Relaxed structures from a DFT study of B on Si's site at the 30° Shockley partial in Si (Fd-3m)

They can include metastable forms and reference structures, such as a clean host or a free molecule. Learned potentials proposed many of the starting structures, and made any amorphous part.

The defect in the dipole's cell (BSi575, charge -1), relaxed in r2SCAN:
576
Lattice="20.5541 -18.8822 0.9265 19.5229 18.8822 -0.7957 0 0 15.3992" pbc="T T T"
Si 11.992 9.032 -0.321
Si 27.572 9.818 -0.263
Si 16.502 5.889 -0.152
Si 25.392 6.664 -0.172
Si 25.367 9.014 -0.184
Si 14.232 9.814 -0.204
Si 14.256 12.183 -0.183
Si 16.554 3.532 -0.086
Si 23.238 3.527 -0.071
Si 23.181 5.88 -0.125
Si 18.729 6.666 -0.124
Si 18.709 9.024 -0.139
Si 20.933 9.804 -0.134
Si 20.94 12.162 -0.105
Si 23.16 12.946 -0.131
Si 16.5 12.956 -0.117
Si 23.192 15.303 -0.065
Si 21.028 2.74 -0.048
Si 16.554 15.316 -0.043
Si 18.798 16.107 -0.017
Si 12.38 -0.412 0.14
Si 18.918 -0.398 0.08
Si 14.553 0.389 0.067
Si 21.123 0.386 0.059
Si 12.423 -2.78 0.266
Si 25.764 -2.74 0.252
Si 28.09 -6.654 0.401
Si 10.289 -6.037 0.437
Si 10.284 -3.729 0.437
Si 30.329 -3.435 0.441
Si 30.323 -5.827 0.501
Si 8.05 -6.732 0.555
Si 5.877 -2.776 0.671
Si 32.582 -2.674 0.83
Si 5.949 -0.394 0.849
Si 3.784 0.408 0.941
Si 39.545 -0.407 1.068
Si 37.355 0.4 1.12
Si 4.058 2.764 1.163
Si 6.328 3.53 1.243
Si 32.77 -0.317 1.27
Si 6.374 5.896 1.318
Si 32.852 3.53 1.475
Si 33.098 5.878 1.487
Si 8.624 6.65 1.517
Si 28.716 6.711 1.609
Si 28.691 9.047 1.632
Si 10.875 9.846 1.576
Si 9.185 -0.625 1.717
Si 10.95 2.694 1.68
B 30.907 2.883 1.669
Si 13.137 5.881 1.679
Si 26.519 5.888 1.737
Si 15.357 9.032 1.735
Si 13.175 3.517 1.761
Si 26.564 3.533 1.79
Si 19.848 5.88 1.81
Si 15.368 6.67 1.757
Si 22.066 6.661 1.8
Si 22.041 9.014 1.787
Si 17.591 9.81 1.782
Si 24.258 9.795 1.751
Si 24.256 12.144 1.776
Si 17.606 12.17 1.811
Si 19.837 12.953 1.829
Si 28.896 -0.314 1.932
Si 24.482 0.391 1.935
Si 17.685 2.744 1.862
Si 24.363 2.745 1.853
Si 19.905 3.525 1.867
Si 19.884 15.311 1.901
Si 22.111 16.105 1.884
Si 15.599 -0.4 2.041
Si 22.278 -0.401 1.974
Si 11.246 0.367 2.037
Si 17.805 0.391 2.002
Si 17.949 -16.112 2.099
Si 20.177 -15.32 2.08
Si 20.179 -3.539 2.112
Si 15.726 -2.755 2.128
Si 22.397 -2.754 2.116
Si 20.235 -12.962 2.152
Si 15.785 -12.192 2.208
Si 22.465 -12.177 2.168
Si 15.806 -9.835 2.232
Si 22.487 -9.816 2.197
Si 18.023 -9.04 2.194
Si 24.721 -9.032 2.243
Si 18.011 -6.684 2.18
Si 24.717 -6.667 2.221
Si 13.57 -5.907 2.244
Si 20.229 -5.895 2.169
Si 13.528 -3.554 2.193
Si 26.926 -3.498 2.216
Si 30.886 0.881 2.165
Si 26.95 -5.868 2.298
Si 9.17 -2.886 2.328
Si 29.153 -2.654 2.294
Si 29.2 -9.848 2.4
Si 11.388 -9.068 2.351
Si 11.376 -6.73 2.372
Si 31.45 -6.653 2.459
Si 6.945 -5.962 2.501
Si 6.961 -3.622 2.547
Si 33.697 -5.891 2.655
Si 33.735 -3.523 2.728
Si 7.254 0.364 2.698
Si 36.005 -2.767 2.813
Si 2.712 -0.407 2.86
Si 0.52 0.398 2.912
Si 36.272 -0.412 3.032
Si 34.106 0.394 3.115
Si 7.474 2.706 3.151
Si 34.14 2.776 3.278
Si 29.926 3.636 3.333
Si 32.02 6.71 3.417
Si 9.746 3.434 3.536
Si 9.752 5.826 3.476
Si 29.802 5.953 3.517
Si 11.992 9.033 3.53
Si 11.988 6.651 3.577
Si 14.23 9.82 3.647
Si 27.588 9.802 3.585
Si 14.32 2.737 3.728
Si 27.737 2.785 3.684
Si 16.497 5.884 3.699
Si 23.191 5.88 3.722
Si 18.724 6.665 3.727
Si 25.403 6.667 3.668
Si 18.708 9.023 3.71
Si 25.373 9.018 3.664
Si 20.933 9.805 3.715
Si 14.249 12.191 3.669
Si 20.945 12.163 3.742
Si 23.169 12.948 3.717
Si 16.493 12.958 3.738
Si 27.708 0.419 3.816
Si 21.036 2.742 3.801
Si 16.547 3.526 3.766
Si 23.245 3.526 3.775
Si 16.541 15.318 3.814
Si 23.214 15.307 3.78
Si 18.782 16.108 3.839
Si 18.961 -0.396 3.918
Si 25.539 -0.391 3.904
Si 14.44 0.386 3.948
Si 21.166 0.388 3.897
Si 21.265 -16.115 3.997
Si 16.838 -15.317 4.032
Si 23.509 -15.322 4.022
Si 19.059 -2.75 4.026
Si 12.227 -0.429 4.047
Si 16.906 -12.963 4.11
Si 23.571 -12.962 4.096
Si 19.126 -12.176 4.085
Si 19.141 -9.819 4.114
Si 21.365 -9.034 4.117
Si 21.352 -6.677 4.102
Si 16.902 -5.894 4.105
Si 23.578 -5.894 4.129
Si 16.851 -3.541 4.052
Si 23.533 -3.538 4.062
Si 12.416 -2.776 4.123
Si 25.752 -2.737 4.1
Si 25.814 -12.186 4.16
Si 12.507 -9.842 4.246
Si 25.843 -9.817 4.181
Si 14.709 -9.034 4.165
Si 14.693 -6.685 4.156
Si 28.095 -6.653 4.248
Si 28.083 -9.034 4.297
Si 10.246 -5.918 4.294
Si 30.332 -5.831 4.345
Si 10.225 -3.557 4.301
Si 30.35 -3.441 4.279
Si 8.048 -6.733 4.409
Si 5.918 -2.795 4.514
Si 6.129 -0.432 4.637
Si 30.936 0.655 4.648
Si 32.628 -2.723 4.656
Si 3.921 0.39 4.745
Si 32.964 -0.39 5.007
Si 39.48 -0.405 4.956
Si 37.284 0.396 5.017
Si 4.077 2.755 5.002
Si 6.341 3.52 5.077
Si 6.382 5.889 5.159
Si 30.921 2.893 5.323
Si 33.129 3.609 5.258
Si 33.134 5.946 5.32
Si 8.629 6.648 5.362
Si 10.874 9.847 5.427
Si 10.921 2.68 5.545
Si 13.127 5.87 5.532
Si 28.717 6.682 5.483
Si 28.698 9.027 5.494
Si 13.159 3.502 5.616
Si 26.588 3.541 5.611
Si 26.512 5.891 5.591
Si 15.362 6.662 5.607
Si 22.069 6.66 5.645
Si 15.355 9.027 5.582
Si 22.041 9.013 5.636
Si 17.59 9.805 5.631
Si 24.258 9.792 5.6
Si 24.251 12.141 5.63
Si 29.007 -0.333 5.663
Si 17.69 2.745 5.709
Si 24.379 2.747 5.697
Si 19.907 3.526 5.714
Si 19.85 5.881 5.657
Si 17.609 12.166 5.657
Si 19.841 12.951 5.675
Si 19.891 15.31 5.742
Si 22.12 16.106 5.724
Si 15.634 -0.401 5.846
Si 17.831 0.392 5.823
Si 24.457 0.394 5.826
Si 17.923 -16.115 5.944
Si 20.159 -15.321 5.931
Si 22.259 -0.398 5.852
Si 20.227 -12.963 6.003
Si 22.458 -12.175 6.02
Si 22.485 -9.814 6.046
Si 18.036 -9.026 6.044
Si 18.015 -6.673 6.033
Si 20.232 -5.89 6.021
Si 13.535 -3.559 6.041
Si 20.181 -3.535 5.964
Si 15.732 -2.756 5.969
Si 22.397 -2.751 5.968
Si 11.089 0.348 5.987
Si 15.819 -12.157 6.051
Si 15.821 -9.809 6.08
Si 24.719 -9.031 6.094
Si 24.718 -6.666 6.069
Si 13.576 -5.912 6.085
Si 26.953 -5.87 6.143
Si 26.928 -3.5 6.058
Si 29.162 -2.668 6.123
Si 29.201 -9.85 6.248
Si 11.389 -9.074 6.174
Si 11.379 -6.737 6.173
Si 31.445 -6.651 6.313
Si 9.143 -2.876 6.307
Si 6.939 -5.965 6.356
Si 6.943 -3.627 6.426
Si 33.69 -5.892 6.517
Si 33.727 -3.523 6.6
Si 35.99 -2.762 6.676
Si 2.771 -0.406 6.656
Si 0.577 0.397 6.72
Si 7.089 0.392 6.652
Si 36.136 -0.397 6.93
Si 9.14 -0.623 6.961
Si 33.925 0.424 7.03
Si 7.443 2.723 7.022
Si 34.147 2.784 7.172
Si 9.744 5.831 7.33
Si 32.032 6.711 7.273
Si 9.729 3.442 7.392
Si 29.862 3.546 7.364
Si 29.833 5.901 7.388
Si 11.983 6.651 7.427
Si 11.992 9.032 7.379
Si 27.579 9.803 7.428
Si 16.503 5.89 7.548
Si 25.394 6.663 7.521
Si 25.369 9.012 7.514
Si 14.232 9.812 7.496
Si 14.257 12.18 7.517
Si 27.869 0.424 7.617
Si 14.334 2.737 7.574
Si 21.037 2.741 7.648
Si 27.673 2.77 7.552
Si 16.556 3.532 7.615
Si 23.25 3.527 7.618
Si 23.183 5.879 7.573
Si 18.73 6.666 7.576
Si 18.709 9.023 7.561
Si 20.934 9.804 7.566
Si 20.94 12.161 7.594
Si 23.161 12.945 7.569
Si 16.5 12.954 7.583
Si 23.192 15.303 7.635
Si 25.652 -0.39 7.725
Si 16.555 15.314 7.656
Si 18.798 16.106 7.683
Si 21.273 -16.116 7.836
Si 12.38 -0.413 7.84
Si 18.921 -0.397 7.779
Si 14.552 0.388 7.767
Si 21.127 0.387 7.757
Si 16.85 -15.321 7.902
Si 23.517 -15.325 7.86
Si 23.575 -12.965 7.939
Si 19.124 -12.176 7.938
Si 16.843 -3.538 7.904
Si 23.538 -3.532 7.91
Si 19.052 -2.75 7.877
Si 25.765 -2.74 7.947
Si 16.901 -12.962 7.964
Si 25.819 -12.193 8.004
Si 19.143 -9.818 7.965
Si 25.843 -9.823 8.029
Si 14.707 -9.036 8.016
Si 21.368 -9.032 7.969
Si 14.683 -6.686 8.009
Si 21.357 -6.674 7.951
Si 16.894 -5.892 7.957
Si 23.583 -5.891 7.978
Si 12.423 -2.781 7.966
Si 12.494 -9.824 8.097
Si 28.082 -9.037 8.145
Si 28.089 -6.655 8.099
Si 10.29 -6.04 8.136
Si 10.284 -3.731 8.137
Si 30.328 -3.435 8.135
Si 30.323 -5.828 8.199
Si 8.053 -6.743 8.252
Si 5.877 -2.778 8.373
Si 32.598 -2.71 8.527
Si 5.948 -0.395 8.549
Si 3.783 0.407 8.64
Si 39.542 -0.407 8.766
Si 37.35 0.397 8.816
Si 4.052 2.763 8.863
Si 6.324 3.53 8.943
Si 32.815 -0.369 8.98
Si 6.372 5.895 9.018
Si 33.112 3.606 9.144
Si 33.13 5.944 9.185
Si 8.623 6.649 9.216
Si 28.709 6.706 9.316
Si 28.692 9.044 9.335
Si 10.874 9.845 9.276
Si 9.184 -0.627 9.417
Si 10.949 2.694 9.379
Si 30.902 2.881 9.363
Si 13.136 5.881 9.379
Si 26.512 5.892 9.438
Si 15.357 9.033 9.436
Si 13.174 3.517 9.46
Si 26.564 3.54 9.488
Si 19.85 5.879 9.51
Si 15.368 6.67 9.457
Si 22.069 6.659 9.5
Si 22.044 9.013 9.487
Si 17.591 9.81 9.482
Si 24.261 9.793 9.45
Si 24.257 12.142 9.475
Si 17.606 12.17 9.511
Si 19.836 12.952 9.529
Si 28.835 -0.37 9.638
Si 24.49 0.391 9.633
Si 17.691 2.745 9.561
Si 24.364 2.745 9.551
Si 19.914 3.525 9.566
Si 19.884 15.31 9.601
Si 22.11 16.105 9.584
Si 15.6 -0.4 9.74
Si 22.283 -0.399 9.673
Si 11.245 0.366 9.736
Si 17.807 0.391 9.701
Si 17.954 -16.116 9.799
Si 20.18 -15.322 9.78
Si 20.182 -3.535 9.811
Si 15.727 -2.754 9.827
Si 22.4 -2.752 9.815
Si 20.233 -12.964 9.852
Si 15.818 -12.16 9.908
Si 22.464 -12.18 9.868
Si 15.82 -9.811 9.931
Si 22.484 -9.819 9.896
Si 18.036 -9.027 9.893
Si 24.717 -9.039 9.942
Si 18.017 -6.674 9.879
Si 24.71 -6.676 9.92
Si 13.571 -5.908 9.944
Si 20.234 -5.89 9.868
Si 13.529 -3.555 9.892
Si 26.906 -3.522 9.915
Si 26.941 -5.886 9.997
Si 9.17 -2.887 10.028
Si 29.129 -2.697 9.995
Si 30.893 0.622 9.976
Si 29.199 -9.849 10.1
Si 11.39 -9.071 10.052
Si 11.376 -6.732 10.073
Si 31.449 -6.654 10.159
Si 6.949 -5.97 10.2
Si 6.963 -3.628 10.246
Si 33.698 -5.901 10.359
Si 33.741 -3.536 10.435
Si 7.254 0.364 10.397
Si 36.009 -2.771 10.516
Si 2.711 -0.407 10.559
Si 0.519 0.398 10.611
Si 36.283 -0.416 10.738
Si 34.119 0.384 10.831
Si 7.473 2.706 10.85
Si 34.187 2.765 11.024
Si 32.028 6.708 11.135
Si 9.745 3.434 11.235
Si 9.751 5.826 11.175
Si 11.992 9.034 11.23
Si 29.809 3.702 11.294
Si 29.79 6.011 11.257
Si 11.987 6.651 11.276
Si 14.23 9.819 11.349
Si 27.592 9.793 11.295
Si 14.321 2.736 11.426
Si 27.664 2.77 11.42
Si 16.498 5.884 11.398
Si 23.192 5.879 11.424
Si 18.726 6.664 11.426
Si 25.404 6.667 11.375
Si 18.709 9.022 11.409
Si 25.374 9.017 11.366
Si 20.934 9.805 11.414
Si 14.249 12.19 11.376
Si 20.946 12.163 11.441
Si 23.17 12.947 11.415
Si 16.494 12.957 11.44
Si 27.703 0.402 11.538
Si 21.044 2.742 11.503
Si 16.549 3.526 11.464
Si 23.258 3.525 11.483
Si 16.542 15.317 11.518
Si 23.214 15.306 11.479
Si 18.783 16.108 11.54
Si 18.962 -0.395 11.617
Si 25.53 -0.396 11.61
Si 14.44 0.385 11.647
Si 21.168 0.388 11.596
Si 21.259 -16.116 11.703
Si 23.505 -15.323 11.724
Si 19.06 -2.749 11.726
Si 12.227 -0.43 11.746
Si 16.871 -15.318 11.751
Si 16.91 -12.961 11.817
Si 23.569 -12.963 11.796
Si 19.13 -12.175 11.787
Si 19.142 -9.818 11.815
Si 21.366 -9.034 11.818
Si 21.351 -6.677 11.803
Si 16.903 -5.893 11.806
Si 23.576 -5.897 11.83
Si 16.851 -3.54 11.752
Si 23.528 -3.54 11.763
Si 12.416 -2.777 11.823
Si 25.748 -2.744 11.802
Si 25.813 -12.188 11.861
Si 12.508 -9.842 11.949
Si 25.841 -9.82 11.882
Si 14.712 -9.033 11.867
Si 14.693 -6.683 11.857
Si 28.092 -6.657 11.949
Si 28.082 -9.038 11.997
Si 10.246 -5.92 11.994
Si 30.33 -5.835 12.046
Si 10.225 -3.558 12
Si 30.343 -3.447 11.984
Si 8.05 -6.739 12.111
Si 5.919 -2.797 12.212
Si 6.129 -0.433 12.335
Si 32.627 -2.727 12.357
Si 3.921 0.39 12.444
Si 30.937 0.63 12.435
Si 32.984 -0.399 12.732
Si 39.486 -0.405 12.657
Si 37.293 0.397 12.723
Si 4.077 2.755 12.703
Si 6.341 3.52 12.776
Si 6.382 5.889 12.859
Si 33.12 3.598 12.978
Si 33.131 5.938 13.04
Si 8.629 6.648 13.062
Si 10.874 9.847 13.127
Si 10.922 2.681 13.244
Si 30.917 2.866 13.175
Si 13.127 5.87 13.232
Si 28.718 6.686 13.236
Si 28.697 9.03 13.217
Si 13.16 3.502 13.314
Si 26.512 5.892 13.299
Si 15.363 6.662 13.307
Si 22.068 6.66 13.346
Si 15.356 9.026 13.283
Si 22.041 9.013 13.335
Si 17.591 9.805 13.331
Si 24.257 9.793 13.3
Si 24.251 12.142 13.329
Si 28.989 -0.352 13.395
Si 17.69 2.745 13.407
Si 24.378 2.747 13.421
Si 19.908 3.526 13.413
Si 26.586 3.543 13.364
Si 19.85 5.881 13.357
Si 17.61 12.165 13.358
Si 19.841 12.951 13.375
Si 19.892 15.31 13.443
Si 22.121 16.106 13.423
Si 15.634 -0.401 13.545
Si 17.831 0.392 13.522
Si 24.451 0.392 13.533
Si 20.158 -15.321 13.645
Si 22.254 -0.4 13.554
Si 17.921 -16.115 13.676
Si 20.226 -12.963 13.708
Si 22.458 -12.176 13.722
Si 22.483 -9.816 13.748
Si 18.034 -9.029 13.745
Si 18.014 -6.675 13.734
Si 20.231 -5.892 13.722
Si 13.534 -3.559 13.741
Si 20.179 -3.536 13.664
Si 15.732 -2.756 13.669
Si 22.396 -2.753 13.67
Si 11.089 0.348 13.687
Si 15.816 -12.162 13.757
Si 15.819 -9.813 13.783
Si 24.718 -9.033 13.795
Si 24.715 -6.669 13.77
Si 13.576 -5.913 13.787
Si 26.949 -5.876 13.844
Si 26.92 -3.508 13.761
Si 29.154 -2.684 13.831
Si 29.201 -9.85 13.949
Si 11.389 -9.075 13.879
Si 11.379 -6.738 13.874
Si 31.445 -6.651 14.015
Si 9.143 -2.876 14.006
Si 6.938 -5.964 14.055
Si 6.943 -3.626 14.124
Si 33.688 -5.885 14.221
Si 33.72 -3.512 14.31
Si 35.987 -2.759 14.377
Si 2.774 -0.406 14.356
Si 0.581 0.398 14.422
Si 7.089 0.392 14.35
Si 36.146 -0.394 14.633
Si 9.14 -0.622 14.66
Si 33.942 0.429 14.746
Si 7.445 2.724 14.72
Si 34.083 2.794 14.934
Si 9.745 5.832 15.03
Si 32.022 6.707 14.989
Si 9.731 3.442 15.091
Si 29.847 5.836 15.117
Si 11.984 6.652 15.127
Si 27.854 0.426 15.338
Si 14.334 2.737 15.273
Si 27.729 2.775 15.284
Si 29.974 3.463 15.328
Si 25.645 -0.391 15.429
Si 21.279 -16.115 15.541
Si 16.806 -15.324 15.624
Si 23.522 -15.324 15.562
Si 23.577 -12.964 15.639
Si 19.119 -12.18 15.64
Si 16.842 -3.54 15.604
Si 23.538 -3.534 15.612
Si 19.05 -2.752 15.578
Si 16.895 -12.968 15.672
Si 25.82 -12.192 15.705
Si 19.14 -9.822 15.666
Si 25.844 -9.822 15.729
Si 14.703 -9.039 15.718
Si 21.365 -9.034 15.67
Si 14.682 -6.689 15.71
Si 21.355 -6.676 15.652
Si 16.892 -5.894 15.658
Si 23.582 -5.891 15.679
Si 12.493 -9.83 15.799
Si 28.082 -9.036 15.846
